Relaxed structures from a DFT study of the reaction CoCp(CO)2 → Co(C5H5)(CO)* + CO* (dissociative adsorption) on bare Mo(110)

They can include metastable forms and reference structures, such as a clean host or a free molecule. Learned potentials proposed many of the starting structures, and made any amorphous part.

A slab (Mo64), relaxed in r2SCAN+rVV10 with the first 32 atoms held:
64
Lattice="10.8912 0 0 -3.6304 10.2683 0 0 0 27.5" pbc="T T F"
Mo 0.908 1.284 6
Mo 3.63 1.284 6
Mo 6.353 1.284 6
Mo 9.076 1.284 6
Mo 0 3.851 6
Mo 2.723 3.851 6
Mo 5.446 3.851 6
Mo 8.168 3.851 6
Mo -0.908 6.418 6
Mo 1.815 6.418 6
Mo 4.538 6.418 6
Mo 7.261 6.418 6
Mo -1.815 8.985 6
Mo 0.908 8.985 6
Mo 3.63 8.985 6
Mo 6.353 8.985 6
Mo 0 0 8.223
Mo 2.723 0 8.223
Mo 5.446 0 8.223
Mo 8.168 0 8.223
Mo -0.908 2.567 8.223
Mo 1.815 2.567 8.223
Mo 4.538 2.567 8.223
Mo 7.261 2.567 8.223
Mo -1.815 5.134 8.223
Mo 0.908 5.134 8.223
Mo 3.63 5.134 8.223
Mo 6.353 5.134 8.223
Mo -2.723 7.701 8.223
Mo 0 7.701 8.223
Mo 2.723 7.701 8.223
Mo 5.446 7.701 8.223
Mo 0.908 1.283 10.455
Mo 3.631 1.283 10.455
Mo 6.354 1.284 10.455
Mo 9.076 1.283 10.455
Mo 0 3.851 10.455
Mo 2.722 3.851 10.455
Mo 5.445 3.85 10.455
Mo 8.169 3.851 10.454
Mo -0.908 6.419 10.454
Mo 1.814 6.419 10.455
Mo 4.538 6.417 10.455
Mo 7.261 6.417 10.456
Mo -1.815 8.985 10.456
Mo 0.907 8.985 10.454
Mo 3.63 8.985 10.455
Mo 6.353 8.984 10.454
Mo 0 -0.001 12.586
Mo 2.725 0 12.587
Mo 5.445 0 12.588
Mo 8.168 0.001 12.586
Mo 1.813 2.567 12.585
Mo 4.538 2.566 12.586
Mo 7.261 2.568 12.585
Mo 9.982 2.568 12.587
Mo -1.815 5.135 12.587
Mo 0.907 5.134 12.586
Mo 3.63 5.134 12.586
Mo 6.353 5.133 12.588
Mo -2.724 7.701 12.588
Mo 0.001 7.702 12.585
Mo 2.722 7.703 12.587
Mo 5.447 7.7 12.585

A slab (C7CoH5Mo64O2), relaxed in r2SCAN+rVV10 with the first 32 atoms held:
79
Lattice="10.8912 0 0 -3.6304 10.2683 0 0 0 27.5" pbc="T T F"
Mo 0.908 1.284 6
Mo 3.63 1.284 6
Mo 6.353 1.284 6
Mo 9.076 1.284 6
Mo 0 3.851 6
Mo 2.723 3.851 6
Mo 5.446 3.851 6
Mo 8.168 3.851 6
Mo -0.908 6.418 6
Mo 1.815 6.418 6
Mo 4.538 6.418 6
Mo 7.261 6.418 6
Mo -1.815 8.985 6
Mo 0.908 8.985 6
Mo 3.63 8.985 6
Mo 6.353 8.985 6
Mo 0 0 8.223
Mo 2.723 0 8.223
Mo 5.446 0 8.223
Mo 8.168 0 8.223
Mo -0.908 2.567 8.223
Mo 1.815 2.567 8.223
Mo 4.538 2.567 8.223
Mo 7.261 2.567 8.223
Mo -1.815 5.134 8.223
Mo 0.908 5.134 8.223
Mo 3.63 5.134 8.223
Mo 6.353 5.134 8.223
Mo -2.723 7.701 8.223
Mo 0 7.701 8.223
Mo 2.723 7.701 8.223
Mo 5.446 7.701 8.223
Mo 3.599 1.242 10.397
Mo 0.895 1.273 10.445
Mo 5.474 3.893 10.398
Mo 4.544 6.433 10.445
Mo 7.278 6.447 10.435
Mo -1.837 8.958 10.434
Mo 6.364 1.276 10.462
Mo 9.055 1.293 10.464
Mo 0.017 3.836 10.461
Mo 2.729 3.846 10.476
Mo 8.169 3.858 10.475
Mo -0.891 6.406 10.463
Mo 1.835 6.406 10.462
Mo 0.901 8.982 10.474
Mo 3.614 9.001 10.466
Mo 6.336 8.998 10.459
Mo 4.587 2.533 12.462
Mo 0.008 0.01 12.577
Mo 8.081 0.062 12.612
Mo -0.898 2.573 12.589
Mo -1.774 5.142 12.573
Mo 0.921 5.125 12.601
Mo 6.338 5.185 12.613
Mo 0.007 7.66 12.573
Mo 2.72 7.689 12.589
Mo 5.439 7.688 12.578
Mo 8.165 7.702 12.561
Mo -0.96 10.264 12.611
Mo 1.803 2.553 12.709
Mo 7.312 2.59 12.725
Mo 3.639 5.15 12.71
Mo 1.809 10.213 12.725
C 3.497 1.516 13.928
C 5.175 3.902 13.93
O 3.899 0.321 14.385
O 6.438 3.917 14.384
Co 3.569 3.248 14.734
H 0.897 3.464 15.751
H 2.446 5.681 15.751
C 1.942 3.514 16.018
C 2.759 4.682 16.017
C 2.752 2.419 16.446
C 4.066 4.297 16.445
H 2.432 1.39 16.51
H 4.923 4.95 16.508
C 4.061 2.902 16.721
H 4.906 2.311 17.036

A slab (C7CoH5Mo64O2), relaxed in r2SCAN+rVV10 with the first 32 atoms held:
79
Lattice="10.8912 0 0 -3.6304 10.2683 0 0 0 27.5" pbc="T T F"
Mo 0.908 1.284 6
Mo 3.63 1.284 6
Mo 6.353 1.284 6
Mo 9.076 1.284 6
Mo 0 3.851 6
Mo 2.723 3.851 6
Mo 5.446 3.851 6
Mo 8.168 3.851 6
Mo -0.908 6.418 6
Mo 1.815 6.418 6
Mo 4.538 6.418 6
Mo 7.261 6.418 6
Mo -1.815 8.985 6
Mo 0.908 8.985 6
Mo 3.63 8.985 6
Mo 6.353 8.985 6
Mo 0 0 8.223
Mo 2.723 0 8.223
Mo 5.446 0 8.223
Mo 8.168 0 8.223
Mo -0.908 2.567 8.223
Mo 1.815 2.567 8.223
Mo 4.538 2.567 8.223
Mo 7.261 2.567 8.223
Mo -1.815 5.134 8.223
Mo 0.908 5.134 8.223
Mo 3.63 5.134 8.223
Mo 6.353 5.134 8.223
Mo -2.723 7.701 8.223
Mo 0 7.701 8.223
Mo 2.723 7.701 8.223
Mo 5.446 7.701 8.223
Mo 0.879 1.241 10.398
Mo 2.755 3.891 10.397
Mo 5.458 3.861 10.445
Mo 4.56 6.445 10.434
Mo -1.821 8.969 10.446
Mo 6.336 8.956 10.435
Mo 3.623 1.287 10.476
Mo 6.336 1.298 10.461
Mo 9.075 1.276 10.474
Mo 8.188 3.841 10.464
Mo -0.011 3.858 10.462
Mo -0.892 6.401 10.466
Mo 1.821 6.42 10.474
Mo 7.278 6.405 10.459
Mo 0.888 8.997 10.462
Mo 3.613 8.996 10.464
Mo 1.766 2.601 12.463
Mo 5.432 0.011 12.603
Mo 7.251 2.562 12.59
Mo -1.727 5.073 12.612
Mo 3.683 5.14 12.611
Mo 6.345 5.125 12.576
Mo -2.716 7.715 12.578
Mo 0.004 7.713 12.589
Mo 2.717 7.743 12.573
Mo 5.449 7.701 12.561
Mo 7.276 10.219 12.613
Mo 4.497 10.261 12.573
Mo 9.931 2.545 12.725
Mo 4.551 2.58 12.709
Mo 0.915 5.188 12.725
Mo -0.916 10.252 12.71
C 1.17 1.237 13.93
C 2.868 3.611 13.929
O -0.091 1.22 14.385
O 2.46 4.805 14.383
Co 2.779 1.881 14.735
H 5.446 1.606 15.752
H 0.216 9.694 15.763
C 3.557 0.432 16.025
C 4.4 1.582 16.02
C 3.615 2.697 16.444
H 1.387 0.216 16.516
C 2.259 0.849 16.451
H 3.959 3.718 16.503
C 2.295 2.245 16.72
H 1.463 2.857 17.033

A slab (C7CoH5Mo64O2), relaxed in r2SCAN+rVV10 with the first 32 atoms held:
79
Lattice="10.8912 0 0 -3.6304 10.2683 0 0 0 27.5" pbc="T T F"
Mo 0.908 1.284 6
Mo 3.63 1.284 6
Mo 6.353 1.284 6
Mo 9.076 1.284 6
Mo 0 3.851 6
Mo 2.723 3.851 6
Mo 5.446 3.851 6
Mo 8.168 3.851 6
Mo -0.908 6.418 6
Mo 1.815 6.418 6
Mo 4.538 6.418 6
Mo 7.261 6.418 6
Mo -1.815 8.985 6
Mo 0.908 8.985 6
Mo 3.63 8.985 6
Mo 6.353 8.985 6
Mo 0 0 8.223
Mo 2.723 0 8.223
Mo 5.446 0 8.223
Mo 8.168 0 8.223
Mo -0.908 2.567 8.223
Mo 1.815 2.567 8.223
Mo 4.538 2.567 8.223
Mo 7.261 2.567 8.223
Mo -1.815 5.134 8.223
Mo 0.908 5.134 8.223
Mo 3.63 5.134 8.223
Mo 6.353 5.134 8.223
Mo -2.723 7.701 8.223
Mo 0 7.701 8.223
Mo 2.723 7.701 8.223
Mo 5.446 7.701 8.223
Mo 0.897 1.277 10.445
Mo 3.592 1.25 10.413
Mo 6.363 1.276 10.445
Mo 5.45 3.866 10.44
Mo -0.91 6.42 10.439
Mo 4.559 6.418 10.44
Mo 7.272 6.451 10.419
Mo 0.91 8.971 10.447
Mo 9.063 1.299 10.465
Mo 0.016 3.848 10.479
Mo 2.724 3.841 10.502
Mo 8.152 3.86 10.457
Mo 1.846 6.411 10.461
Mo -1.82 8.983 10.456
Mo 3.637 8.985 10.458
Mo 6.344 8.995 10.46
Mo 4.561 2.412 12.512
Mo 2.707 0.01 12.57
Mo 8.136 0.031 12.592
Mo 10.885 0.008 12.58
Mo 9.94 2.58 12.56
Mo 0.783 5.205 12.643
Mo 6.348 5.194 12.595
Mo 9.057 5.169 12.559
Mo -2.728 7.713 12.569
Mo 0.007 7.685 12.589
Mo 2.74 7.676 12.591
Mo 5.441 7.67 12.587
Mo 1.823 10.233 12.591
Mo 1.841 2.56 12.737
Mo 7.298 2.579 12.718
Mo 3.615 5.108 12.818
C 5.208 3.818 13.924
C 2.282 4.25 14.126
O 6.494 3.897 14.324
O 1.024 4.052 14.435
Co 3.696 3.287 14.889
H 3.792 0.518 15.625
C 3.742 1.52 16.025
H 1.547 1.916 16.137
H 5.892 2.099 16.183
C 2.558 2.252 16.306
C 4.854 2.35 16.341
C 2.943 3.534 16.805
C 4.361 3.594 16.832
H 2.268 4.332 17.072
H 4.961 4.44 17.129

A slab (C7CoH5Mo64O2), relaxed in r2SCAN+rVV10 with the first 32 atoms held:
79
Lattice="10.8912 0 0 -3.6304 10.2683 0 0 0 27.5" pbc="T T F"
Mo 0.908 1.284 6
Mo 3.63 1.284 6
Mo 6.353 1.284 6
Mo 9.076 1.284 6
Mo 0 3.851 6
Mo 2.723 3.851 6
Mo 5.446 3.851 6
Mo 8.168 3.851 6
Mo -0.908 6.418 6
Mo 1.815 6.418 6
Mo 4.538 6.418 6
Mo 7.261 6.418 6
Mo -1.815 8.985 6
Mo 0.908 8.985 6
Mo 3.63 8.985 6
Mo 6.353 8.985 6
Mo 0 0 8.223
Mo 2.723 0 8.223
Mo 5.446 0 8.223
Mo 8.168 0 8.223
Mo -0.908 2.567 8.223
Mo 1.815 2.567 8.223
Mo 4.538 2.567 8.223
Mo 7.261 2.567 8.223
Mo -1.815 5.134 8.223
Mo 0.908 5.134 8.223
Mo 3.63 5.134 8.223
Mo 6.353 5.134 8.223
Mo -2.723 7.701 8.223
Mo 0 7.701 8.223
Mo 2.723 7.701 8.223
Mo 5.446 7.701 8.223
Mo 3.603 1.24 10.398
Mo 5.477 3.891 10.397
Mo 8.181 3.861 10.445
Mo 7.283 6.445 10.434
Mo -1.833 8.955 10.435
Mo 0.902 8.969 10.445
Mo 0.907 1.276 10.474
Mo 6.347 1.288 10.476
Mo 9.058 1.298 10.461
Mo 0.02 3.841 10.464
Mo 2.712 3.858 10.462
Mo -0.89 6.405 10.459
Mo 1.831 6.401 10.465
Mo 4.545 6.42 10.475
Mo 3.611 8.997 10.462
Mo 6.337 8.996 10.463
Mo 4.489 2.601 12.463
Mo 8.154 0.01 12.603
Mo 9.973 2.562 12.588
Mo 0.996 5.072 12.612
Mo 6.406 5.138 12.612
Mo 9.066 5.124 12.577
Mo -2.72 7.7 12.56
Mo 0.006 7.714 12.577
Mo 2.725 7.712 12.589
Mo 5.439 7.743 12.573
Mo -0.894 10.217 12.612
Mo 7.219 10.261 12.573
Mo 1.764 2.543 12.725
Mo 7.273 2.58 12.709
Mo 3.637 5.189 12.725
Mo 1.806 10.252 12.71
C 3.898 1.234 13.929
C 5.583 3.614 13.929
O 2.636 1.219 14.383
O 5.178 4.809 14.384
Co 5.505 1.882 14.735
H 8.175 1.633 15.755
H 2.968 9.705 15.76
C 6.298 0.439 16.024
C 7.129 1.597 16.021
C 4.996 0.842 16.449
C 6.332 2.704 16.444
H 4.131 0.199 16.512
H 6.664 3.729 16.505
C 5.016 2.238 16.72
H 4.178 2.84 17.032

A slab (C7CoH5Mo64O2), relaxed in r2SCAN+rVV10 with the first 32 atoms held:
79
Lattice="10.8912 0 0 -3.6304 10.2683 0 0 0 27.5" pbc="T T F"
Mo 0.908 1.284 6
Mo 3.63 1.284 6
Mo 6.353 1.284 6
Mo 9.076 1.284 6
Mo 0 3.851 6
Mo 2.723 3.851 6
Mo 5.446 3.851 6
Mo 8.168 3.851 6
Mo -0.908 6.418 6
Mo 1.815 6.418 6
Mo 4.538 6.418 6
Mo 7.261 6.418 6
Mo -1.815 8.985 6
Mo 0.908 8.985 6
Mo 3.63 8.985 6
Mo 6.353 8.985 6
Mo 0 0 8.223
Mo 2.723 0 8.223
Mo 5.446 0 8.223
Mo 8.168 0 8.223
Mo -0.908 2.567 8.223
Mo 1.815 2.567 8.223
Mo 4.538 2.567 8.223
Mo 7.261 2.567 8.223
Mo -1.815 5.134 8.223
Mo 0.908 5.134 8.223
Mo 3.63 5.134 8.223
Mo 6.353 5.134 8.223
Mo -2.723 7.701 8.223
Mo 0 7.701 8.223
Mo 2.723 7.701 8.223
Mo 5.446 7.701 8.223
Mo 0.893 1.272 10.442
Mo 3.597 1.253 10.415
Mo 2.741 3.886 10.41
Mo 5.463 3.862 10.439
Mo 8.183 3.867 10.423
Mo -0.889 6.414 10.449
Mo 7.28 6.438 10.443
Mo 0.897 8.972 10.445
Mo 6.341 1.273 10.468
Mo 9.07 1.286 10.469
Mo 0.011 3.852 10.454
Mo 1.836 6.406 10.462
Mo 4.553 6.413 10.487
Mo -1.827 8.978 10.484
Mo 3.617 8.997 10.469
Mo 6.322 8.992 10.456
Mo 4.465 2.482 12.517
Mo 1.804 2.565 12.618
Mo 7.349 2.613 12.641
Mo 9.944 2.605 12.614
Mo 0.93 5.133 12.605
Mo 6.379 5.098 12.634
Mo 9.075 5.122 12.576
Mo 0.037 7.636 12.585
Mo 2.738 7.677 12.584
Mo 5.418 7.75 12.575
Mo 8.157 7.664 12.555
Mo -0.884 10.158 12.639
Mo 8.173 0.016 12.669
Mo 10.833 0.026 12.652
Mo 3.652 5.151 12.706
Mo 1.761 10.244 12.673
C 5.649 3.443 13.918
C 1.359 1.204 13.962
O 5.208 4.625 14.388
O 1.311 0.044 14.49
Co 6.105 1.697 14.512
H 1.693 9.314 15.36
H 4.319 9.96 15.441
C 5.731 0.004 15.656
C 7.127 0.348 15.703
C 4.992 1.103 16.181
C 7.236 1.661 16.244
H 3.917 1.164 16.255
H 8.152 2.212 16.387
C 5.919 2.123 16.53
H 5.664 3.103 16.903

A slab (C7CoH5Mo64O2), relaxed in r2SCAN+rVV10 with the first 32 atoms held:
79
Lattice="10.8912 0 0 -3.6304 10.2683 0 0 0 27.5" pbc="T T F"
Mo 0.908 1.284 6
Mo 3.63 1.284 6
Mo 6.353 1.284 6
Mo 9.076 1.284 6
Mo 0 3.851 6
Mo 2.723 3.851 6
Mo 5.446 3.851 6
Mo 8.168 3.851 6
Mo -0.908 6.418 6
Mo 1.815 6.418 6
Mo 4.538 6.418 6
Mo 7.261 6.418 6
Mo -1.815 8.985 6
Mo 0.908 8.985 6
Mo 3.63 8.985 6
Mo 6.353 8.985 6
Mo 0 0 8.223
Mo 2.723 0 8.223
Mo 5.446 0 8.223
Mo 8.168 0 8.223
Mo -0.908 2.567 8.223
Mo 1.815 2.567 8.223
Mo 4.538 2.567 8.223
Mo 7.261 2.567 8.223
Mo -1.815 5.134 8.223
Mo 0.908 5.134 8.223
Mo 3.63 5.134 8.223
Mo 6.353 5.134 8.223
Mo -2.723 7.701 8.223
Mo 0 7.701 8.223
Mo 2.723 7.701 8.223
Mo 5.446 7.701 8.223
Mo 0.894 1.272 10.442
Mo 3.597 1.253 10.414
Mo 2.741 3.886 10.41
Mo 5.463 3.862 10.439
Mo 8.182 3.867 10.423
Mo -0.889 6.413 10.449
Mo 7.28 6.439 10.443
Mo 0.897 8.972 10.444
Mo 6.341 1.273 10.468
Mo 9.07 1.287 10.47
Mo 0.011 3.852 10.455
Mo 1.836 6.405 10.461
Mo 4.553 6.413 10.487
Mo -1.827 8.978 10.484
Mo 3.618 8.997 10.469
Mo 6.322 8.992 10.456
Mo 4.464 2.481 12.517
Mo 1.804 2.565 12.619
Mo 7.348 2.613 12.641
Mo 9.944 2.605 12.615
Mo 0.931 5.134 12.604
Mo 6.38 5.098 12.633
Mo 9.075 5.122 12.575
Mo 0.038 7.637 12.585
Mo 2.739 7.677 12.584
Mo 8.158 7.664 12.555
Mo 5.418 7.75 12.576
Mo -0.883 10.158 12.639
Mo 8.174 0.017 12.669
Mo 10.834 0.027 12.652
Mo 3.652 5.151 12.706
Mo 1.762 10.244 12.674
C 5.65 3.442 13.918
C 1.361 1.203 13.962
O 5.205 4.624 14.385
O 1.315 0.043 14.491
Co 6.102 1.696 14.512
H 1.718 9.298 15.346
H 4.333 9.981 15.451
C 2.109 10.262 15.648
C 7.13 0.356 15.708
H 3.904 1.124 16.234
C 4.98 1.079 16.169
C 7.215 1.668 16.255
H 8.121 2.232 16.409
C 5.889 2.111 16.53
H 5.616 3.086 16.904

A slab (C7CoH5Mo64O2), relaxed in r2SCAN+rVV10 with the first 32 atoms held:
79
Lattice="10.8912 0 0 -3.6304 10.2683 0 0 0 27.5" pbc="T T F"
Mo 0.908 1.284 6
Mo 3.63 1.284 6
Mo 6.353 1.284 6
Mo 9.076 1.284 6
Mo 0 3.851 6
Mo 2.723 3.851 6
Mo 5.446 3.851 6
Mo 8.168 3.851 6
Mo -0.908 6.418 6
Mo 1.815 6.418 6
Mo 4.538 6.418 6
Mo 7.261 6.418 6
Mo -1.815 8.985 6
Mo 0.908 8.985 6
Mo 3.63 8.985 6
Mo 6.353 8.985 6
Mo 0 0 8.223
Mo 2.723 0 8.223
Mo 5.446 0 8.223
Mo 8.168 0 8.223
Mo -0.908 2.567 8.223
Mo 1.815 2.567 8.223
Mo 4.538 2.567 8.223
Mo 7.261 2.567 8.223
Mo -1.815 5.134 8.223
Mo 0.908 5.134 8.223
Mo 3.63 5.134 8.223
Mo 6.353 5.134 8.223
Mo -2.723 7.701 8.223
Mo 0 7.701 8.223
Mo 2.723 7.701 8.223
Mo 5.446 7.701 8.223
Mo 9.06 1.249 10.409
Mo 0.893 1.266 10.427
Mo 3.618 1.275 10.438
Mo 5.471 3.899 10.408
Mo 4.533 6.435 10.443
Mo -1.835 8.972 10.423
Mo 6.34 8.98 10.449
Mo 6.346 1.281 10.463
Mo 8.192 3.834 10.461
Mo 0.022 3.85 10.463
Mo 2.727 3.858 10.479
Mo -0.893 6.403 10.488
Mo 1.835 6.412 10.462
Mo 7.275 6.425 10.455
Mo 0.893 8.993 10.495
Mo 3.606 8.996 10.47
Mo 4.641 2.662 12.52
Mo 2.688 0.049 12.642
Mo 8.129 0.022 12.577
Mo -0.873 2.55 12.632
Mo 7.263 2.568 12.58
Mo 6.403 5.168 12.551
Mo 0.002 7.67 12.55
Mo 2.717 7.72 12.591
Mo 5.427 7.696 12.576
Mo -2.736 7.766 12.587
Mo -3.602 10.239 12.584
Mo 1.783 2.499 12.675
Mo 0.957 5.103 12.708
Mo 3.609 5.152 12.676
Mo 9.02 5.228 12.667
Mo 1.804 10.242 12.727
C 3.498 1.67 13.93
C -0.56 3.906 13.999
O 3.901 0.469 14.386
Co 3.076 3.398 14.562
O -0.474 5.042 14.551
H 4.404 5.776 15.527
H 1.71 5.715 15.607
C 2.367 4.892 15.839
C 3.798 4.923 15.795
C 4.275 3.658 16.237
H 5.308 3.352 16.287
C 1.966 3.605 16.305
H 0.95 3.265 16.429
C 3.144 2.848 16.551
H 3.179 1.817 16.867
